Relaxed surfaces of Mo4FeB3 (I4/mcm)

Miller indices refer to the conventional cell with roughly a = 5.7 Å, c = 11.0 Å. A slab's termination, or an adsorbate's site, needn't be the most stable one. Unless it was free, the lattice is the bulk crystal's, which may come from another functional.

A (001) slab (24 B, 8 Fe and 32 Mo atoms), relaxed in r2SCAN with the first 32 atoms held:
64
Lattice="8.064 0 0 0 8.0528 0 0 0 24.3902" pbc="T T F"
Fe 0 0 10.033
Fe 4.032 0 10.033
B 6.048 1.07 10.033
B 1.073 2.013 10.033
B 2.959 2.013 10.033
B 6.048 2.956 10.033
Fe 0 4.026 10.033
Fe 4.032 4.026 10.033
B 2.016 5.096 10.033
B 5.105 6.04 10.033
B 6.991 6.04 10.033
B 2.016 6.983 10.033
Mo 2.016 0.615 11.609
Mo 4.649 2.013 11.615
Mo 7.447 2.013 11.615
Mo 2.016 3.411 11.609
Mo 6.048 4.642 11.609
Mo 0.617 6.04 11.615
Mo 3.415 6.04 11.615
Mo 6.048 7.438 11.609
B 0 0 12.775
B 4.032 0 12.775
B 0 4.026 12.775
B 4.032 4.026 12.775
Mo 6.048 0.615 13.941
Mo 0.617 2.013 13.935
Mo 3.415 2.013 13.935
Mo 6.048 3.411 13.941
Mo 2.016 4.642 13.941
Mo 4.649 6.04 13.935
Mo 7.447 6.04 13.935
Mo 2.016 7.438 13.941
B 0 0 7.804
B 4.032 0 7.804
B 0 4.026 7.804
B 4.032 4.026 7.804
Mo 2.016 0.556 8.488
Mo 4.589 2.013 8.485
Mo 7.507 2.013 8.485
Mo 2.016 3.47 8.488
Mo 6.048 4.583 8.488
Mo 0.557 6.04 8.485
Mo 3.475 6.04 8.485
Mo 6.048 7.496 8.488
Fe 0 0 15.532
Fe 4.032 0 15.532
B 2.016 1.086 15.508
B 5.121 2.013 15.506
B 6.975 2.013 15.506
B 2.016 2.94 15.508
Fe 0 4.026 15.532
Fe 4.032 4.026 15.532
B 6.048 5.113 15.508
B 1.089 6.04 15.506
B 2.943 6.04 15.506
B 6.048 6.967 15.508
Mo 6.048 0.576 16.968
Mo 0.572 2.013 16.968
Mo 3.46 2.013 16.968
Mo 6.048 3.45 16.968
Mo 2.016 4.602 16.968
Mo 4.604 6.04 16.968
Mo 7.492 6.04 16.968
Mo 2.016 7.477 16.968

A (001) slab (24 B, 8 Fe and 32 Mo atoms), relaxed in r2SCAN:
64
Lattice="8.064 0 0 0 8.0528 0 0 0 25.5501" pbc="T T F"
B 4.032 0 7.82
B 4.032 4.026 7.82
Mo 6.039 0.547 8.546
Mo 3.491 2.013 8.498
Mo 6.039 3.48 8.546
Mo 2.025 4.573 8.546
Mo 4.573 6.04 8.498
Mo 2.025 7.506 8.546
Mo 0.574 2.013 8.586
Mo 7.49 6.039 8.586
B 1.998 1.091 10.029
B 5.148 2.013 10.006
B 6.986 2.013 10.041
B 1.998 2.935 10.029
B 6.066 5.118 10.029
B 1.078 6.04 10.041
B 2.916 6.04 10.006
B 6.066 6.961 10.029
Fe 0 0 10.05
Fe 4.032 0 10.092
Fe 0 4.026 10.05
Fe 4.032 4.026 10.092
Mo 6.055 0.619 11.604
Mo 0.629 2.013 11.617
Mo 3.417 2.013 11.602
Mo 6.055 3.408 11.603
Mo 2.009 4.645 11.603
Mo 4.647 6.04 11.602
Mo 7.435 6.04 11.617
Mo 2.009 7.434 11.604
B 0 0 12.796
B 4.032 0 12.754
B 0 4.026 12.796
B 4.032 4.026 12.754
Mo 2.023 0.619 13.947
Mo 4.661 2.013 13.933
Mo 7.449 2.013 13.948
Mo 2.023 3.408 13.947
Mo 6.041 4.645 13.947
Mo 0.615 6.04 13.948
Mo 3.403 6.04 13.933
Mo 6.041 7.434 13.947
Fe 0 0 15.458
Fe 4.032 0 15.5
B 6.03 1.091 15.521
B 1.116 2.013 15.544
B 2.954 2.013 15.509
B 6.03 2.935 15.521
Fe 0 4.026 15.458
Fe 4.032 4.026 15.5
B 2.034 5.118 15.521
B 5.11 6.04 15.509
B 6.948 6.04 15.544
B 2.034 6.961 15.521
Mo 2.007 0.547 17.004
Mo 4.606 2.013 16.964
Mo 2.007 3.48 17.004
Mo 6.057 4.573 17.004
Mo 3.458 6.04 16.964
Mo 6.057 7.506 17.004
Mo 7.523 2.013 17.052
Mo 0.541 6.04 17.052
B 0 0 17.73
B 0 4.026 17.73

A (112) slab (24 B, 8 Fe and 32 Mo atoms, net moment 1 μB), relaxed in r2SCAN with the first 22 atoms held:
64
Lattice="6.8042 0 0 0 8.064 0 0 0 26.9966" pbc="T T F"
B 0.29 2.016 11.49
Mo 2.124 0.617 11.666
Mo 2.124 3.415 11.666
Mo 4.825 2.016 11.915
Fe 6.461 0 12.353
Fe 6.461 4.032 12.353
Mo 1.291 6.048 12.79
Mo 3.993 4.649 13.039
Mo 3.993 7.447 13.039
B 5.827 6.048 13.215
Mo 0.563 2.016 13.782
B 1.867 0 13.975
B 5.269 1.073 13.975
B 5.269 2.959 13.975
B 1.867 4.032 13.975
Mo 3.171 2.016 14.169
B 4.711 6.048 14.736
Mo 6.545 4.649 14.912
Mo 6.545 7.447 14.912
Mo 2.443 6.048 15.161
Fe 4.078 0 15.598
Fe 4.078 4.032 15.598
B 3.283 1.148 7.52
Mo 5.349 2.016 7.471
B 3.283 2.884 7.52
B 6.589 0.117 7.708
B 6.589 3.915 7.708
Mo 1.173 2.016 7.82
B 2.699 6.048 8.301
Mo 4.505 4.621 8.399
Mo 4.505 7.475 8.399
Mo 0.356 6.048 8.613
Fe 2.001 4.083 8.886
Fe 2.001 8.013 8.886
Mo 3.661 2.016 9.59
Mo 6.37 0.621 9.862
Mo 6.37 3.411 9.862
B 1.412 2.016 9.988
Mo 2.934 6.048 10.522
B 4.22 4.047 10.699
B 0.854 5.124 10.67
B 0.854 6.972 10.67
B 4.22 8.049 10.699
Mo 5.553 6.048 10.895
Mo 5.72 2.016 16.05
Mo 1.607 0.638 16.33
Mo 1.607 3.394 16.33
B 3.443 2.016 16.455
Mo 4.961 6.048 17.004
B 6.281 4.048 17.211
B 2.874 5.109 17.227
B 2.874 6.987 17.227
B 6.281 8.049 17.211
Mo 0.795 6.048 17.36
Mo 4.128 0.63 18.097
Mo 4.128 3.402 18.097
B 2.267 2.016 18.281
Mo 6.749 2.016 18.421
Fe 1.668 4.046 18.842
Fe 1.668 8.05 18.842
Mo 3.32 6.048 19.209
Mo 6.032 4.765 19.337
Mo 6.032 7.331 19.337
B 1.084 6.048 19.642

A (101) slab (36 B, 12 Fe and 48 Mo atoms, net moment 1.4 μB), relaxed in r2SCAN with the first 42 atoms held:
96
Lattice="6.8042 0 0 -2.039 10.3522 0 0 0 29.7501" pbc="T T F"
B 0.848 0.358 11.674
B 3.23 5.534 11.674
Mo -0.428 2.261 12.004
Mo 1.954 7.437 12.004
B 4.25 1.193 12.347
B -0.172 6.369 12.347
Mo 3.674 3.507 12.687
Mo -0.747 8.683 12.687
B 1.406 3.241 13.019
B 3.788 8.417 13.019
Mo 2.124 1.086 13.463
Mo 4.506 6.263 13.463
Fe 6.461 0.176 13.611
Fe 2.039 5.352 13.611
Mo -0.428 4.441 13.759
Mo 1.954 9.617 13.759
B 0.29 2.287 14.203
B 2.672 7.463 14.203
Mo 4.825 2.02 14.534
Mo 0.404 7.196 14.534
B 4.25 4.334 14.875
B -0.172 9.51 14.875
Mo 2.124 3.267 15.218
Mo 4.506 8.443 15.218
B 0.848 5.17 15.548
B 3.23 10.346 15.548
Mo 0.563 0.85 15.988
Mo 2.946 6.026 15.988
Fe -0.344 3.316 16.139
Fe 2.039 8.493 16.139
Mo 3.171 0.607 16.29
Mo 5.553 5.783 16.29
B 5.269 1.463 16.731
B 0.848 6.639 16.731
Mo 3.993 3.366 17.06
Mo -0.428 8.543 17.06
B 1.867 2.299 17.403
B 4.25 7.475 17.403
Mo 1.291 4.613 17.744
Mo 3.674 9.789 17.744
B 5.827 4.346 18.075
B 1.406 9.522 18.075
B 6.489 0.062 7.652
Mo 5.975 2.283 7.742
Mo 1.557 7.686 7.874
B 3.8 2.127 8.008
B -0.63 7.324 7.986
Fe -0.218 9.507 8.348
Mo 0.139 5.213 8.461
Mo 2.419 10.301 8.478
Fe 4.448 4.188 8.582
Mo 1.97 3.328 8.819
B 5 6.283 8.808
Mo 4.361 8.472 8.779
B 2.635 1.174 8.947
Mo 2.779 6.091 9.443
Mo 0.414 0.99 9.514
B -0.234 3.291 9.78
B 2.222 8.395 9.882
Mo 4.504 2.131 10.186
Mo 0.089 7.36 10.156
B 3.245 4.051 10.502
B -1.196 9.248 10.484
Mo 5.327 4.954 10.89
Mo 0.884 10.107 10.892
Fe 2.066 2.197 11.106
Fe 4.423 7.374 11.088
Mo 1.126 4.672 11.226
Mo 3.511 9.856 11.225
Mo -0.254 2.189 18.533
Mo 2.107 7.353 18.525
Fe -0.385 6.474 18.628
Fe 4.063 1.275 18.666
Mo 1.64 0.374 18.842
Mo 4.012 5.543 18.879
B 0.283 8.569 19.247
B 4.707 3.391 19.275
Mo 2.438 3.12 19.598
Mo 4.813 8.296 19.564
B 6.303 0.255 19.898
B 1.92 5.424 19.929
Mo -0.245 4.445 20.245
Mo 2.146 9.55 20.298
B 5.24 6.255 20.814
Mo 0.534 7.107 20.922
B 2.91 0.993 20.964
Mo 4.954 1.961 20.981
Fe -0.328 9.543 21.182
Mo 0.802 1.688 21.297
Mo 3.162 6.929 21.273
Fe 4.214 4.354 21.387
B -1.527 7.763 21.747
B 2.872 2.562 21.762
Mo 4.077 9.623 21.904
Mo 1.628 4.372 21.96
B -0.422 3.304 22.098

A (103) slab (48 B, 16 Fe and 64 Mo atoms, net moment 0.2 μB), relaxed in r2SCAN with the first 46 atoms held:
128
Lattice="10.5511 0 0 -3.0902 10.9694 0 0 0 26.942" pbc="T T F"
B 1.584 1.126 11.526
Mo 8.408 3.374 11.488
B 0.039 6.611 11.526
Mo 6.863 8.859 11.488
B 6.496 4.769 11.935
Mo 4.114 5.129 11.911
B 4.951 10.254 11.935
Mo 2.569 10.613 11.911
Mo 9.883 0.828 11.963
Mo 8.338 6.313 11.963
B 2.04 4.212 12.344
B 0.495 9.696 12.344
Mo 5.596 2.584 12.377
Mo 4.051 8.069 12.377
Fe 3.533 0.979 12.704
Fe 1.988 6.464 12.704
Mo -0.074 4.858 13.032
Mo -1.619 10.343 13.032
B 3.482 3.231 13.064
B 1.937 8.716 13.064
Mo 7.735 1.13 13.445
Mo 6.19 6.614 13.445
Mo 1.408 2.314 13.497
B 9.577 2.673 13.474
Mo -0.137 7.798 13.497
B 8.032 8.158 13.474
B 5.483 0.831 13.883
Mo 7.665 4.068 13.92
B 3.937 6.316 13.883
Mo 6.12 9.553 13.92
Fe 5.07 4.368 14.243
Fe 3.525 9.852 14.243
B 6.202 2.419 14.603
Mo 2.475 4.667 14.566
B 4.657 7.904 14.603
Mo 0.93 10.152 14.566
B 2.108 0.577 15.012
Mo 10.277 0.937 14.989
Mo 3.95 2.121 15.041
B 0.563 6.062 15.012
Mo 8.732 6.422 14.989
Mo 2.405 7.606 15.041
B 8.203 0.02 15.422
B 6.658 5.504 15.422
Mo -0.337 3.877 15.454
Mo -1.882 9.362 15.454
Mo 7.438 4.006 7.491
Mo 5.934 9.442 7.493
B 0.029 0.002 7.746
B 5.262 3.645 7.776
B 3.688 9.126 7.757
Mo 8.904 1.41 7.871
Mo 7.353 6.877 7.901
Fe 6.295 1.752 8.147
B 4.243 10.791 8.111
B 5.799 5.31 8.227
Fe 4.731 7.217 8.159
Mo 3.74 2.113 8.517
Mo 2.195 7.598 8.521
Mo -0.51 3.862 8.933
Mo 3.685 4.908 8.903
Mo -2.02 9.386 8.878
Mo 2.148 10.4 8.907
B 1.797 3.439 8.977
B 0.26 8.91 8.993
Mo 0.922 1.348 9.276
B 7.964 2.925 9.297
Mo -0.647 6.826 9.335
B 6.435 8.377 9.286
Fe 7.877 5.158 9.657
Fe 6.326 10.628 9.675
B 9.389 1.965 9.96
Mo 5.825 3.57 9.973
B 7.842 7.437 9.974
Mo 4.283 9.055 9.962
B 4.989 1.361 10.342
Mo 1.583 5.309 10.345
B 3.442 6.843 10.342
Mo 7.333 0.998 10.383
Mo 5.783 6.484 10.402
Mo 0.042 10.799 10.365
Mo 3.071 2.742 10.848
B -0.687 5.044 10.798
B -2.216 10.533 10.79
Mo 1.531 8.23 10.851
Fe 0.459 3.085 11.167
Fe -1.079 8.561 11.171
Fe 8.14 2.274 15.791
Fe 6.595 7.75 15.773
Mo 6.085 0.624 16.107
Mo 4.542 6.109 16.097
B 8.087 4.547 16.151
B 6.531 10.025 16.158
Mo 0.276 7.895 16.534
Mo 1.816 2.409 16.557
Mo 6.018 3.601 16.591
B 3.623 3.935 16.601
Mo 4.472 9.086 16.58
B 2.08 9.423 16.616
B -0.443 2.161 16.986
Mo 1.748 5.381 16.974
B -1.974 7.631 16.971
Mo 0.195 10.858 16.986
Fe 0.735 0.191 17.273
Fe -0.826 5.675 17.291
Mo 7.118 6.048 17.618
Mo 8.644 0.547 17.677
B 0.271 3.731 17.655
B -1.269 9.169 17.666
B 6.806 1.897 17.963
Mo 4.421 2.143 18.037
Mo 8.564 3.446 18.021
B 5.276 7.357 17.963
Mo 2.894 7.63 18.033
Mo 6.981 8.939 18.07
Mo 4.302 5.223 18.414
Mo 2.76 10.712 18.428
B 0.894 6.88 18.74
Fe 2.311 3.577 18.801
Fe 0.782 9.052 18.788
B 2.431 1.39 18.853
Mo -1.262 7.391 19.045
Mo 0.26 1.937 19.074
B 3.769 0.261 19.188
B 2.206 5.735 19.174
B 7.029 10.834 19.204
Mo 0.17 4.912 19.471
Mo -1.397 10.324 19.463

A (114) slab (36 B, 12 Fe and 48 Mo atoms), relaxed in r2SCAN with the first 37 atoms held:
96
Lattice="8.0528 0 0 4.0264 9.7527 0 0 0 28.5357" pbc="T T F"
B 5.096 8.584 11.653
B 6.983 8.584 11.653
Mo 6.04 1.898 11.825
Mo 6.04 6.537 12.175
B 10.066 9.364 12.184
Mo 3.411 3.052 12.617
Mo 8.668 3.052 12.617
Fe 4.026 0.498 12.787
Fe 8.053 0.498 12.787
B 4.026 5.374 12.787
B 8.053 5.374 12.787
Mo 3.411 7.697 12.957
Mo 8.668 7.697 12.957
B 2.013 1.385 13.39
Mo 6.04 4.212 13.399
Mo 6.04 8.851 13.749
B 5.096 2.165 13.921
B 6.983 2.165 13.921
Mo 10.066 5.232 14.093
Mo 6.04 0.118 14.443
B 2.013 2.945 14.452
Mo 4.642 6.386 14.885
Mo 7.438 6.386 14.885
Fe 4.026 3.832 15.055
Fe 8.053 3.832 15.055
B 4.026 8.708 15.055
B 8.053 8.708 15.055
Mo 0.615 1.278 15.225
Mo 3.411 1.278 15.225
B 6.04 4.719 15.658
Mo 10.066 7.546 15.667
Mo 6.04 2.432 16.017
B 2.956 5.499 16.189
B 9.123 5.499 16.189
Mo 6.04 8.566 16.361
Mo 2.013 3.452 16.71
B 6.04 6.279 16.719
Mo 2.013 4.846 7.454
B 2.013 2.682 7.748
Mo 4.576 6.098 8.216
Mo 7.503 6.098 8.216
Fe 4.025 3.484 8.293
Fe 8.054 3.485 8.292
Mo 0.706 0.992 8.569
Mo 3.319 0.991 8.57
B 6.04 4.341 8.625
B 4.018 8.259 8.572
B 8.061 8.259 8.571
Mo 10.066 7.355 8.931
Mo 6.04 2.104 9.227
B 2.932 5.254 9.397
B 9.147 5.254 9.397
Mo 6.04 8.313 9.454
B 6.04 5.999 9.864
Mo 2.013 3.221 9.952
Mo 8.666 9.491 10.385
Mo 11.466 9.49 10.385
B 4.027 2.054 10.508
B 8.053 2.053 10.509
Fe 4.042 6.91 10.539
Fe 8.037 6.91 10.539
Mo 4.663 4.345 10.642
Mo 7.416 4.346 10.642
B 10.066 7.806 11.121
Mo 2.013 0.866 11.152
Mo 10.066 5.527 11.487
Mo 8.66 9.704 17.172
Mo 11.472 9.704 17.172
Fe 4.021 7.141 17.319
Fe 8.058 7.141 17.319
B 4.02 2.264 17.365
B 8.059 2.264 17.365
Mo 4.643 4.582 17.464
Mo 7.436 4.582 17.465
Mo 2.013 1.135 17.899
B 10.066 8.042 17.962
Mo 10.066 5.728 18.431
B 5.095 8.874 18.46
B 6.984 8.874 18.46
Mo 6.04 2.125 18.57
Mo 6.039 6.808 18.963
B 10.066 9.586 18.969
Mo 3.455 3.342 19.412
Mo 8.625 3.342 19.411
B 4.085 5.686 19.459
B 7.995 5.686 19.459
Fe 3.992 0.815 19.687
Fe 8.088 0.815 19.687
Mo 3.455 7.945 19.679
Mo 8.625 7.946 19.679
Mo 6.04 4.383 20.006
B 2.013 1.693 20.062
Mo 6.04 9.226 20.402
B 5.167 2.392 20.652
B 6.912 2.392 20.652
Mo 6.039 0.357 21.03

A (310) slab (36 B, 12 Fe and 48 Mo atoms), relaxed in r2SCAN:
96
Lattice="10.5511 0 0 -4.8483 9.3712 0 0 0 24.5442" pbc="T T F"
B 8.997 0.946 7.443
Mo 3.234 2.411 7.598
Mo 5.047 5.391 7.598
Fe 5.91 2.824 7.739
Mo 0.768 4.124 7.654
Mo 2.392 6.794 7.654
Fe -1.749 7.485 7.711
B 0.237 6.277 7.777
B -3.762 8.71 7.912
B 4.62 0.585 7.981
B 7.306 4.999 7.981
Mo 0.464 1.475 8.077
B 2.919 4.644 8.101
Mo 4.606 8.281 8.077
Mo 6.96 0.43 8.167
Mo 8.519 2.992 8.167
B 4.332 3.785 8.983
Mo -1.297 5.359 9.139
Mo 0.347 8.06 9.139
Mo 2.686 0.181 9.212
Mo 6.777 6.903 9.212
Fe 9.022 0.93 9.647
B 7.066 2.121 9.62
B -0.111 3.264 9.551
Fe 1.327 5.613 9.609
B 2.753 7.97 9.551
B -4.415 9.107 9.558
Mo 4.837 1.703 9.932
Mo 2.29 3.179 9.888
Mo 6.413 4.293 9.932
Mo 3.931 5.876 9.888
B -1.695 7.452 10.035
B -0.266 6.583 10.854
Mo 0.608 1.491 11.013
Mo 4.658 8.146 11.013
Mo 6.949 0.321 11.095
Mo 8.611 3.052 11.095
B 2.973 1.374 11.351
B 6.373 2.542 11.366
Fe 4.372 3.76 11.398
B 2.44 4.936 11.429
B 5.849 6.1 11.351
Fe -3.294 8.425 11.361
Mo 0.191 4.45 11.65
Mo -2.329 5.992 11.703
Mo 1.838 7.157 11.65
Mo -0.689 8.686 11.703
B 9.074 0.899 11.862
B 10.501 0.031 12.682
Mo 4.864 1.615 12.842
Mo 6.504 4.309 12.842
Mo 2.337 3.144 12.894
Mo 3.984 5.851 12.894
B 1.735 5.365 13.115
Fe -0.197 6.541 13.146
Fe 7.468 1.876 13.183
B -1.674 4.201 13.193
B -2.199 7.759 13.178
B 1.202 8.927 13.193
Mo 2.075 0.609 13.449
Mo 6.115 7.249 13.449
Mo -0.484 2.155 13.531
Mo 3.567 8.811 13.531
B 4.441 3.719 13.69
B 5.869 2.849 14.51
Mo -2.238 6.008 14.612
Mo -0.662 8.598 14.612
Mo 0.243 4.425 14.656
Mo 1.885 7.122 14.656
Fe 0.001 -0.001 14.898
Fe 2.848 4.688 14.935
B -2.891 8.18 14.925
B 8.589 1.194 14.986
B 1.422 2.331 14.993
B 4.286 7.037 14.993
Mo 6.337 0.749 15.332
Mo 7.95 3.398 15.332
Mo 3.828 2.241 15.405
Mo 5.471 4.942 15.405
B -0.157 6.517 15.561
Mo 2.063 0.5 16.377
B 1.256 5.657 16.443
Mo 6.207 7.309 16.377
Mo -0.432 2.02 16.467
Mo 3.711 8.826 16.467
B 4.403 0.345 16.563
B 7.936 1.591 16.632
B 7.42 5.302 16.563
Fe 5.924 2.816 16.833
B 3.938 4.024 16.768
Fe -1.735 7.477 16.805
Mo 1.782 3.507 16.89
Mo -0.873 4.91 16.946
Mo 3.407 6.177 16.89
Mo 0.941 7.89 16.946
B -4.822 9.355 17.101
